Relaxed structures: Pnma TiSi(001) on P-3m1 PtSe2(0001)

1 cell of TiSi(001) on 2 of PtSe2(0001), with [010] along [11-20]; the film is strained by +2.9% and −0.6% in the plane and −0.5% along its normal. The learned potential PET-MAD placed the film on the substrate, for up to three pairs of terminations. DFT then relaxed up to 6 Å on each side of the interface, with the rest of the substrate held and the rest of the film rigid, and the same atoms of each slab alone.

The interface (6 Pt, 12 Se, 10 Si and 10 Ti atoms), relaxed in r2SCAN+rVV10:
38
Lattice="3.7303 0 0 0 6.461 0 0 0 40.32" pbc="T T F"
Se 1.87 1.076 7.231
Se 0.005 4.306 7.231
Pt 1.87 3.23 8.536
Pt 0.005 6.46 8.536
Se 0.003 2.152 9.822
Se 1.868 5.383 9.822
Se 1.865 1.077 12.522
Se 0 4.307 12.522
Pt 0 0 13.825
Pt 1.865 3.231 13.825
Se 0 2.154 15.127
Se 1.865 5.384 15.127
Se 0.003 4.308 17.649
Se 1.868 1.009 17.726
Pt 1.868 3.251 18.923
Pt 0.003 6.366 19.036
Se 0.003 2.107 20.321
Se 1.868 5.343 20.462
Ti 1.869 2.808 22.118
Si 0.004 0.958 22.413
Si 0.004 4.243 23.235
Ti 1.869 6.012 23.221
Ti 0.004 1.959 24.678
Si 1.869 3.709 24.654
Si 1.869 0.442 25.692
Ti 0.004 5.104 25.775
Si 0.004 0.996 27.149
Ti 1.869 2.802 27.075
Si 0.004 4.226 28.203
Ti 1.869 6.021 28.266
Ti 0.004 1.863 29.569
Si 1.868 3.659 29.607
Si 1.868 0.448 30.677
Ti 0.003 5.108 30.704
Ti 1.868 2.831 32.016
Si 0.003 1.008 32.214
Ti 1.867 5.832 33.044
Si 0.002 4.165 33.137

The strained slab of Pnma TiSi(001) alone (10 Si and 10 Ti atoms), relaxed in r2SCAN+rVV10:
20
Lattice="3.7303 0 0 0 6.461 0 0 0 24" pbc="T T F"
Si 0.006 0.88 6.508
Ti 1.871 2.532 6.599
Si 0.006 4.142 7.438
Ti 1.871 6.017 7.667
Ti 0.006 1.832 8.961
Si 1.871 3.629 8.984
Si 1.871 0.381 10.06
Ti 0.006 5.047 10.065
Ti 1.871 2.748 11.411
Si 0.006 0.945 11.473
Si 0.006 4.175 12.527
Ti 1.871 5.97 12.591
Ti 0.006 1.812 13.894
Si 1.871 3.608 13.932
Si 1.87 0.397 15.002
Ti 0.005 5.057 15.029
Ti 1.87 2.78 16.34
Si 0.005 0.958 16.539
Ti 1.869 5.781 17.369
Si 0.004 4.114 17.462
